Relaxed structures from a DFT study of O on an inner site of N in free-standing monolayer MoSi2N4

They can include metastable forms and reference structures, such as a clean host or a free molecule. Learned potentials proposed many of the starting structures, and made any amorphous part.

A slab (Mo36N143OSi72, charge +2, net moment 1 μB), relaxed in r2SCAN+rVV10:
252
Lattice="17.3378 0 0 -8.6689 15.015 0 0 0 23" pbc="T T F"
N 1.441 0.836 8.042
N 4.333 0.835 8.037
N 7.223 0.835 8.036
N 10.114 0.835 8.036
N 13.004 0.835 8.037
N 15.895 0.836 8.042
N 0 3.333 8.042
N 2.89 3.337 8.031
N 5.779 3.337 8.035
N 8.668 3.337 8.036
N 11.558 3.337 8.036
N 14.447 3.337 8.032
N -1.445 5.837 8.037
N 1.445 5.837 8.037
N 4.334 5.839 8.036
N 7.224 5.839 8.036
N 10.113 5.839 8.036
N 13.003 5.839 8.036
N -2.89 8.341 8.036
N 0 8.34 8.037
N 2.889 8.341 8.036
N 5.779 8.342 8.036
N 8.668 8.341 8.036
N 11.558 8.342 8.036
N -4.335 10.844 8.036
N -1.445 10.844 8.037
N 1.445 10.844 8.037
N 4.335 10.844 8.036
N 7.224 10.844 8.035
N 10.113 10.844 8.035
N -5.781 13.347 8.037
N -2.891 13.347 8.037
N 0 13.347 8.037
N 2.89 13.347 8.037
N 5.78 13.347 8.037
N 8.668 13.345 8.031
Si 0 1.668 8.529
Si 2.89 1.67 8.51
Si 5.78 1.669 8.517
Si 8.668 1.669 8.517
Si 11.557 1.669 8.517
Si 14.447 1.67 8.51
Si -1.447 4.17 8.51
Si 1.447 4.17 8.51
Si 4.336 4.172 8.516
Si 7.224 4.171 8.517
Si 10.112 4.171 8.517
Si 13.001 4.172 8.516
Si -2.891 6.674 8.517
Si 0 6.673 8.517
Si 2.891 6.674 8.517
Si 5.78 6.674 8.517
Si 8.668 6.673 8.518
Si 11.557 6.674 8.517
Si -4.335 9.176 8.517
Si -1.445 9.176 8.517
Si 1.445 9.176 8.517
Si 4.335 9.176 8.517
Si 7.224 9.175 8.517
Si 10.113 9.175 8.517
Si -5.78 11.677 8.516
Si -2.89 11.678 8.517
Si 0 11.678 8.518
Si 2.889 11.678 8.517
Si 5.779 11.677 8.517
Si 8.668 11.676 8.516
Si -7.226 14.179 8.51
Si -4.335 14.181 8.517
Si -1.445 14.181 8.517
Si 1.444 14.181 8.517
Si 4.334 14.181 8.517
Si 7.225 14.179 8.51
N 0 1.668 10.281
N 2.884 1.68 10.256
N 5.778 1.67 10.259
N 8.669 1.669 10.259
N 11.559 1.67 10.259
N 14.453 1.68 10.257
N -1.453 4.161 10.257
N 1.452 4.161 10.256
N 4.334 4.171 10.259
N 7.224 4.171 10.259
N 10.113 4.171 10.26
N 13.003 4.171 10.259
N -2.891 6.671 10.259
N 0 6.667 10.259
N 2.89 6.671 10.259
N 5.779 6.673 10.259
N 8.668 6.673 10.26
N 11.558 6.673 10.259
N -4.336 9.175 10.259
N -1.446 9.174 10.259
N 1.445 9.174 10.259
N 4.335 9.175 10.259
N 7.224 9.176 10.259
N 10.113 9.176 10.259
N -5.782 11.679 10.259
N -2.892 11.679 10.259
N 0 11.678 10.259
N 2.891 11.679 10.259
N 5.781 11.679 10.259
N 8.668 11.678 10.259
N -7.237 14.179 10.256
N -4.34 14.184 10.259
N -1.447 14.182 10.259
N 1.446 14.182 10.259
N 4.339 14.184 10.259
N 7.236 14.179 10.257
Mo 2.883 0.004 11.498
Mo 5.777 0.002 11.499
Mo 8.669 0.001 11.5
Mo 11.56 0.002 11.499
Mo 14.454 0.004 11.498
Mo 1.458 2.51 11.499
Mo 4.336 2.505 11.502
Mo 7.224 2.504 11.5
Mo 10.113 2.504 11.5
Mo 13.001 2.505 11.502
Mo 15.879 2.51 11.499
Mo 0 4.998 11.498
Mo 2.892 5.005 11.502
Mo 5.78 5.006 11.501
Mo 8.668 5.005 11.501
Mo 11.557 5.006 11.501
Mo 14.445 5.005 11.502
Mo -4.336 7.507 11.5
Mo -1.446 7.505 11.499
Mo 1.445 7.505 11.499
Mo 4.335 7.507 11.5
Mo 7.224 7.507 11.501
Mo 10.113 7.507 11.501
Mo -5.78 10.009 11.5
Mo -2.891 10.009 11.499
Mo 0 10.009 11.499
Mo 2.89 10.009 11.499
Mo 5.78 10.009 11.5
Mo 8.668 10.009 11.501
Mo -4.337 12.514 11.499
Mo -1.446 12.513 11.499
Mo 1.446 12.513 11.499
Mo 4.336 12.514 11.499
Mo 7.225 12.51 11.502
Mo 10.112 12.51 11.501
Mo 8.669 14.999 11.499
N 2.886 1.673 12.741
N 5.778 1.669 12.741
N 8.668 1.669 12.741
N 11.559 1.669 12.741
N 14.451 1.673 12.741
N -1.447 4.166 12.741
N 1.446 4.166 12.741
N 4.335 4.171 12.744
N 7.224 4.171 12.742
N 10.113 4.171 12.742
N 13.002 4.171 12.744
N -2.89 6.672 12.741
N 0 6.667 12.739
N 2.889 6.672 12.741
N 5.779 6.673 12.742
N 8.668 6.673 12.742
N 11.558 6.673 12.742
N -4.335 9.176 12.741
N -1.445 9.174 12.739
N 1.445 9.174 12.739
N 4.335 9.176 12.741
N 7.224 9.176 12.742
N 10.113 9.176 12.742
N -5.781 11.679 12.741
N -2.892 11.679 12.739
N 0 11.678 12.739
N 2.891 11.679 12.74
N 5.78 11.679 12.741
N 8.669 11.677 12.744
N -7.23 14.182 12.741
N -4.341 14.184 12.739
N -1.447 14.182 12.74
N 1.446 14.182 12.74
N 4.34 14.184 12.739
N 7.229 14.182 12.741
O 0 1.668 12.82
Si 2.898 1.673 14.483
Si 5.782 1.669 14.483
Si 8.668 1.669 14.482
Si 11.555 1.669 14.483
Si 14.438 1.673 14.483
Si -1.454 4.176 14.483
Si 1.453 4.176 14.483
Si 4.339 4.174 14.485
Si 7.225 4.172 14.484
Si 10.112 4.172 14.484
Si 12.998 4.174 14.485
Si -2.892 6.675 14.483
Si 0 6.675 14.479
Si 2.892 6.675 14.483
Si 5.78 6.674 14.483
Si 8.668 6.673 14.483
Si 11.557 6.674 14.484
Si -4.335 9.176 14.482
Si -1.445 9.176 14.481
Si 1.445 9.176 14.481
Si 4.334 9.176 14.482
Si 7.224 9.174 14.483
Si 10.113 9.174 14.483
Si -5.779 11.675 14.483
Si -2.89 11.678 14.481
Si 0 11.678 14.48
Si 2.889 11.678 14.481
Si 5.778 11.675 14.483
Si 8.669 11.672 14.485
Si -7.224 14.171 14.483
Si -4.333 14.18 14.479
Si -1.445 14.181 14.481
Si 1.444 14.181 14.481
Si 4.332 14.18 14.48
Si 7.223 14.17 14.483
Si 0 1.668 14.557
N 1.443 0.835 14.955
N 4.333 0.834 14.963
N 7.223 0.834 14.964
N 10.114 0.834 14.964
N 13.004 0.834 14.964
N 15.894 0.835 14.956
N 0 3.335 14.955
N 2.89 3.337 14.968
N 5.78 3.336 14.967
N 8.669 3.336 14.966
N 11.557 3.336 14.967
N 14.447 3.337 14.969
N -1.445 5.838 14.963
N 1.444 5.838 14.963
N 4.334 5.84 14.967
N 7.224 5.839 14.966
N 10.113 5.839 14.966
N 13.003 5.84 14.967
N -2.89 8.342 14.964
N 0 8.34 14.962
N 2.889 8.342 14.964
N 5.779 8.342 14.965
N 8.669 8.342 14.966
N 11.559 8.342 14.965
N -4.335 10.845 14.964
N -1.445 10.844 14.962
N 1.444 10.844 14.962
N 4.334 10.845 14.964
N 7.223 10.844 14.967
N 10.114 10.844 14.966
N -5.781 13.348 14.963
N -2.891 13.347 14.962
N 0 13.347 14.962
N 2.89 13.347 14.962
N 5.78 13.348 14.964
N 8.669 13.346 14.968

A slab (Mo36N143OSi72, charge +1), relaxed in r2SCAN+rVV10:
252
Lattice="17.3378 0 0 -8.6689 15.015 0 0 0 23" pbc="T T F"
N 1.442 0.836 8.037
N 4.333 0.835 8.031
N 7.223 0.835 8.029
N 10.114 0.835 8.03
N 13.004 0.835 8.032
N 15.895 0.836 8.037
N 0 3.334 8.037
N 2.89 3.337 8.026
N 5.779 3.337 8.029
N 8.669 3.337 8.029
N 11.558 3.337 8.03
N 14.446 3.337 8.027
N -1.445 5.837 8.031
N 1.445 5.838 8.031
N 4.335 5.839 8.029
N 7.224 5.839 8.029
N 10.113 5.839 8.029
N 13.002 5.839 8.029
N -2.89 8.341 8.029
N 0 8.34 8.03
N 2.889 8.341 8.029
N 5.779 8.342 8.029
N 8.668 8.342 8.029
N 11.558 8.342 8.029
N -4.335 10.844 8.029
N -1.445 10.844 8.029
N 1.445 10.844 8.03
N 4.335 10.844 8.03
N 7.224 10.844 8.029
N 10.113 10.844 8.029
N -5.781 13.347 8.031
N -2.891 13.347 8.03
N 0 13.347 8.03
N 2.89 13.347 8.03
N 5.78 13.347 8.031
N 8.668 13.345 8.026
Si 0 1.668 8.531
Si 2.89 1.671 8.512
Si 5.78 1.67 8.518
Si 8.669 1.669 8.519
Si 11.557 1.67 8.519
Si 14.447 1.671 8.512
Si -1.448 4.171 8.512
Si 1.447 4.171 8.512
Si 4.337 4.173 8.517
Si 7.225 4.172 8.519
Si 10.112 4.172 8.519
Si 13 4.172 8.518
Si -2.892 6.674 8.518
Si 0 6.674 8.519
Si 2.891 6.674 8.518
Si 5.78 6.674 8.519
Si 8.668 6.673 8.519
Si 11.557 6.674 8.519
Si -4.335 9.176 8.518
Si -1.445 9.176 8.519
Si 1.445 9.176 8.519
Si 4.335 9.176 8.519
Si 7.224 9.175 8.519
Si 10.113 9.175 8.518
Si -5.78 11.677 8.518
Si -2.89 11.678 8.518
Si 0 11.678 8.519
Si 2.889 11.678 8.519
Si 5.779 11.677 8.518
Si 8.668 11.675 8.517
Si -7.226 14.179 8.512
Si -4.335 14.181 8.518
Si -1.445 14.181 8.519
Si 1.444 14.181 8.519
Si 4.334 14.181 8.519
Si 7.225 14.179 8.512
N 0 1.669 10.278
N 2.885 1.68 10.254
N 5.778 1.67 10.256
N 8.669 1.669 10.256
N 11.559 1.67 10.257
N 14.452 1.68 10.255
N -1.453 4.162 10.255
N 1.452 4.162 10.254
N 4.335 4.171 10.256
N 7.224 4.171 10.256
N 10.113 4.171 10.257
N 13.002 4.171 10.257
N -2.891 6.672 10.256
N 0 6.668 10.256
N 2.89 6.672 10.256
N 5.779 6.673 10.256
N 8.668 6.673 10.256
N 11.558 6.673 10.256
N -4.336 9.175 10.256
N -1.445 9.174 10.256
N 1.445 9.174 10.256
N 4.335 9.176 10.256
N 7.224 9.176 10.256
N 10.113 9.175 10.256
N -5.781 11.678 10.256
N -2.891 11.679 10.256
N 0 11.678 10.256
N 2.891 11.679 10.256
N 5.78 11.679 10.256
N 8.668 11.678 10.256
N -7.236 14.179 10.254
N -4.339 14.184 10.256
N -1.446 14.182 10.256
N 1.446 14.182 10.256
N 4.339 14.184 10.257
N 7.235 14.179 10.255
Mo 2.884 0.003 11.498
Mo 5.778 0.001 11.499
Mo 8.669 0.001 11.5
Mo 11.559 0.001 11.5
Mo 14.453 0.003 11.498
Mo 1.459 2.511 11.499
Mo 4.337 2.504 11.501
Mo 7.224 2.503 11.5
Mo 10.113 2.503 11.501
Mo 13 2.504 11.502
Mo 15.878 2.511 11.499
Mo 0 4.999 11.498
Mo 2.892 5.006 11.502
Mo 5.78 5.006 11.501
Mo 8.668 5.005 11.501
Mo 11.557 5.006 11.501
Mo 14.445 5.006 11.502
Mo -4.336 7.508 11.5
Mo -1.446 7.506 11.499
Mo 1.445 7.506 11.499
Mo 4.335 7.508 11.5
Mo 7.224 7.507 11.501
Mo 10.113 7.507 11.501
Mo -5.78 10.009 11.5
Mo -2.891 10.01 11.499
Mo 0 10.009 11.499
Mo 2.89 10.01 11.5
Mo 5.779 10.009 11.5
Mo 8.669 10.008 11.501
Mo -4.336 12.513 11.499
Mo -1.446 12.513 11.499
Mo 1.445 12.513 11.5
Mo 4.336 12.513 11.5
Mo 7.224 12.51 11.502
Mo 10.113 12.509 11.501
Mo 8.669 14.999 11.499
N 2.886 1.672 12.742
N 5.778 1.669 12.744
N 8.668 1.669 12.745
N 11.559 1.669 12.744
N 14.451 1.673 12.743
N -1.447 4.166 12.743
N 1.446 4.166 12.743
N 4.335 4.172 12.746
N 7.224 4.171 12.745
N 10.113 4.171 12.746
N 13.002 4.172 12.747
N -2.89 6.673 12.744
N -0.001 6.668 12.742
N 2.889 6.673 12.744
N 5.779 6.673 12.745
N 8.668 6.673 12.745
N 11.558 6.674 12.745
N -4.335 9.176 12.744
N -1.445 9.174 12.743
N 1.444 9.174 12.743
N 4.334 9.176 12.744
N 7.224 9.176 12.745
N 10.113 9.176 12.745
N -5.78 11.679 12.743
N -2.891 11.679 12.743
N 0 11.678 12.743
N 2.891 11.679 12.743
N 5.78 11.679 12.744
N 8.669 11.677 12.746
N -7.23 14.182 12.742
N -4.34 14.184 12.741
N -1.447 14.182 12.743
N 1.446 14.182 12.743
N 4.339 14.184 12.742
N 7.229 14.182 12.743
O 0 1.668 12.82
Si 2.899 1.673 14.48
Si 5.782 1.67 14.481
Si 8.668 1.669 14.481
Si 11.555 1.67 14.482
Si 14.438 1.674 14.481
Si -1.454 4.177 14.481
Si 1.453 4.177 14.481
Si 4.34 4.174 14.483
Si 7.225 4.172 14.482
Si 10.112 4.172 14.482
Si 12.997 4.174 14.484
Si -2.893 6.676 14.481
Si 0 6.676 14.478
Si 2.892 6.676 14.481
Si 5.781 6.674 14.482
Si 8.669 6.673 14.482
Si 11.556 6.674 14.482
Si -4.335 9.176 14.481
Si -1.445 9.177 14.479
Si 1.445 9.177 14.479
Si 4.334 9.176 14.481
Si 7.224 9.174 14.482
Si 10.113 9.174 14.482
Si -5.779 11.675 14.48
Si -2.89 11.678 14.479
Si 0 11.678 14.479
Si 2.889 11.678 14.48
Si 5.778 11.675 14.481
Si 8.669 11.672 14.483
Si -7.224 14.17 14.48
Si -4.333 14.18 14.477
Si -1.445 14.181 14.479
Si 1.444 14.181 14.48
Si 4.332 14.18 14.478
Si 7.223 14.17 14.481
Si 0 1.668 14.552
N 1.443 0.835 14.958
N 4.333 0.834 14.969
N 7.223 0.834 14.971
N 10.113 0.834 14.971
N 13.004 0.835 14.97
N 15.895 0.835 14.959
N 0 3.335 14.959
N 2.89 3.337 14.973
N 5.78 3.337 14.973
N 8.668 3.336 14.973
N 11.557 3.337 14.973
N 14.447 3.338 14.974
N -1.445 5.838 14.969
N 1.444 5.838 14.969
N 4.334 5.84 14.973
N 7.224 5.839 14.973
N 10.113 5.839 14.973
N 13.003 5.84 14.973
N -2.89 8.342 14.971
N 0 8.341 14.969
N 2.889 8.342 14.971
N 5.779 8.342 14.973
N 8.669 8.342 14.973
N 11.558 8.342 14.972
N -4.335 10.845 14.971
N -1.445 10.844 14.97
N 1.444 10.844 14.97
N 4.334 10.844 14.971
N 7.223 10.844 14.973
N 10.114 10.844 14.973
N -5.781 13.347 14.969
N -2.891 13.347 14.969
N -0.001 13.347 14.97
N 2.89 13.347 14.969
N 5.78 13.347 14.969
N 8.669 13.345 14.973

A slab (Mo36N143OSi72, net moment 1 μB), relaxed in r2SCAN+rVV10:
252
Lattice="17.3378 0 0 -8.6689 15.015 0 0 0 23" pbc="T T F"
N 1.442 0.836 8.036
N 4.334 0.835 8.027
N 7.224 0.834 8.026
N 10.114 0.835 8.026
N 13.004 0.835 8.028
N 15.896 0.836 8.036
N 0 3.334 8.036
N 2.89 3.337 8.025
N 5.78 3.337 8.026
N 8.669 3.337 8.026
N 11.558 3.337 8.026
N 14.447 3.338 8.025
N -1.445 5.838 8.028
N 1.445 5.839 8.027
N 4.335 5.84 8.026
N 7.224 5.839 8.026
N 10.113 5.839 8.026
N 13.003 5.839 8.027
N -2.89 8.341 8.026
N 0 8.341 8.027
N 2.889 8.342 8.026
N 5.779 8.342 8.026
N 8.669 8.342 8.026
N 11.558 8.342 8.026
N -4.335 10.844 8.026
N -1.445 10.844 8.026
N 1.445 10.844 8.026
N 4.335 10.845 8.026
N 7.224 10.844 8.026
N 10.113 10.844 8.027
N -5.78 13.347 8.027
N -2.89 13.347 8.026
N 0 13.347 8.026
N 2.89 13.347 8.027
N 5.78 13.348 8.028
N 8.669 13.346 8.024
Si 0 1.669 8.542
Si 2.891 1.67 8.519
Si 5.78 1.669 8.523
Si 8.669 1.669 8.523
Si 11.557 1.669 8.523
Si 14.447 1.67 8.518
Si -1.447 4.171 8.518
Si 1.447 4.172 8.519
Si 4.337 4.172 8.523
Si 7.225 4.172 8.523
Si 10.113 4.172 8.523
Si 13.001 4.172 8.523
Si -2.891 6.674 8.524
Si 0 6.674 8.523
Si 2.891 6.674 8.523
Si 5.78 6.674 8.523
Si 8.669 6.673 8.523
Si 11.557 6.674 8.523
Si -4.335 9.176 8.523
Si -1.445 9.176 8.523
Si 1.445 9.176 8.523
Si 4.335 9.176 8.523
Si 7.224 9.175 8.523
Si 10.113 9.175 8.523
Si -5.78 11.677 8.524
Si -2.89 11.678 8.523
Si 0 11.678 8.523
Si 2.889 11.678 8.523
Si 5.779 11.677 8.522
Si 8.668 11.676 8.523
Si -7.225 14.179 8.518
Si -4.334 14.181 8.523
Si -1.445 14.181 8.523
Si 1.444 14.181 8.523
Si 4.334 14.181 8.524
Si 7.225 14.179 8.518
N -0.002 1.668 10.283
N 2.893 1.675 10.256
N 5.78 1.671 10.257
N 8.668 1.668 10.256
N 11.559 1.668 10.257
N 14.449 1.679 10.256
N -1.451 4.166 10.255
N 1.451 4.171 10.256
N 4.335 4.172 10.257
N 7.226 4.171 10.257
N 10.113 4.173 10.257
N 13 4.17 10.258
N -2.891 6.674 10.257
N -0.002 6.67 10.257
N 2.892 6.673 10.257
N 5.78 6.675 10.257
N 8.668 6.673 10.257
N 11.558 6.673 10.257
N -4.336 9.175 10.257
N -1.444 9.175 10.256
N 1.445 9.177 10.256
N 4.334 9.176 10.256
N 7.225 9.175 10.257
N 10.113 9.176 10.257
N -5.779 11.677 10.257
N -2.89 11.68 10.256
N -0.001 11.678 10.256
N 2.891 11.678 10.256
N 5.779 11.679 10.257
N 8.666 11.676 10.258
N -7.232 14.178 10.255
N -4.338 14.181 10.257
N -1.444 14.18 10.256
N 1.445 14.182 10.256
N 4.336 14.182 10.258
N 7.234 14.177 10.256
Mo 2.886 -0.001 11.497
Mo 5.779 0 11.499
Mo 8.669 0 11.499
Mo 11.558 0.001 11.499
Mo 14.452 0.002 11.499
Mo 1.465 2.514 11.493
Mo 4.339 2.504 11.501
Mo 7.226 2.503 11.5
Mo 10.113 2.503 11.5
Mo 12.998 2.502 11.502
Mo 15.872 2.515 11.498
Mo -0.003 5.002 11.498
Mo 2.893 5.008 11.501
Mo 5.781 5.006 11.5
Mo 8.669 5.006 11.5
Mo 11.556 5.006 11.501
Mo 14.444 5.007 11.502
Mo -4.336 7.508 11.5
Mo -1.444 7.508 11.499
Mo 1.445 7.508 11.499
Mo 4.335 7.509 11.5
Mo 7.224 7.507 11.5
Mo 10.113 7.507 11.5
Mo -5.78 10.009 11.5
Mo -2.89 10.01 11.499
Mo 0 10.011 11.499
Mo 2.89 10.01 11.499
Mo 5.779 10.009 11.5
Mo 8.669 10.008 11.501
Mo -4.334 12.513 11.499
Mo -1.445 12.512 11.499
Mo 1.445 12.513 11.499
Mo 4.335 12.512 11.499
Mo 7.221 12.508 11.501
Mo 10.113 12.509 11.502
Mo 8.669 14.991 11.498
N 2.891 1.671 12.738
N 5.78 1.67 12.742
N 8.668 1.668 12.743
N 11.558 1.668 12.743
N 14.449 1.672 12.742
N -1.448 4.169 12.741
N 1.448 4.171 12.738
N 4.335 4.171 12.744
N 7.226 4.17 12.743
N 10.113 4.172 12.744
N 12.999 4.17 12.744
N -2.89 6.675 12.742
N -0.002 6.669 12.74
N 2.891 6.674 12.742
N 5.779 6.675 12.743
N 8.668 6.673 12.744
N 11.559 6.673 12.744
N -4.336 9.175 12.743
N -1.444 9.175 12.742
N 1.444 9.177 12.741
N 4.333 9.176 12.743
N 7.225 9.175 12.744
N 10.113 9.176 12.744
N -5.778 11.677 12.742
N -2.89 11.68 12.742
N -0.001 11.678 12.742
N 2.891 11.678 12.742
N 5.778 11.679 12.743
N 8.666 11.676 12.744
N -7.227 14.18 12.741
N -4.339 14.182 12.74
N -1.444 14.18 12.741
N 1.445 14.182 12.742
N 4.336 14.182 12.74
N 7.228 14.18 12.742
O -0.008 1.664 12.819
Si -0.002 1.668 14.538
Si 2.898 1.673 14.471
Si 5.782 1.669 14.475
Si 8.668 1.669 14.476
Si 11.554 1.669 14.477
Si 14.438 1.673 14.476
Si -1.454 4.177 14.475
Si 1.453 4.176 14.471
Si 4.339 4.174 14.476
Si 7.225 4.172 14.476
Si 10.112 4.172 14.477
Si 12.998 4.174 14.477
Si -2.892 6.676 14.475
Si 0 6.675 14.472
Si 2.892 6.676 14.475
Si 5.78 6.674 14.476
Si 8.668 6.673 14.477
Si 11.557 6.674 14.477
Si -4.335 9.176 14.476
Si -1.445 9.177 14.474
Si 1.444 9.177 14.474
Si 4.334 9.176 14.476
Si 7.223 9.174 14.477
Si 10.113 9.174 14.477
Si -5.779 11.675 14.475
Si -2.89 11.678 14.474
Si -0.001 11.678 14.475
Si 2.888 11.678 14.475
Si 5.778 11.675 14.476
Si 8.668 11.672 14.477
Si -7.224 14.17 14.474
Si -4.333 14.18 14.472
Si -1.445 14.181 14.474
Si 1.443 14.181 14.475
Si 4.332 14.18 14.473
Si 7.223 14.171 14.476
N 1.442 0.836 14.958
N 4.333 0.835 14.97
N 7.223 0.834 14.973
N 10.113 0.834 14.974
N 13.003 0.834 14.972
N 15.894 0.835 14.963
N 0 3.334 14.958
N 2.89 3.337 14.973
N 5.779 3.337 14.975
N 8.668 3.336 14.975
N 11.557 3.336 14.976
N 14.447 3.337 14.975
N -1.445 5.838 14.972
N 1.444 5.838 14.97
N 4.334 5.84 14.975
N 7.224 5.839 14.975
N 10.113 5.839 14.975
N 13.003 5.84 14.975
N -2.89 8.342 14.973
N 0 8.341 14.972
N 2.889 8.342 14.973
N 5.778 8.342 14.975
N 8.668 8.342 14.975
N 11.558 8.342 14.975
N -4.335 10.844 14.973
N -1.445 10.844 14.973
N 1.444 10.844 14.973
N 4.334 10.844 14.974
N 7.223 10.844 14.975
N 10.114 10.844 14.974
N -5.78 13.347 14.971
N -2.891 13.347 14.972
N -0.001 13.347 14.973
N 2.89 13.347 14.972
N 5.779 13.347 14.972
N 8.668 13.346 14.975
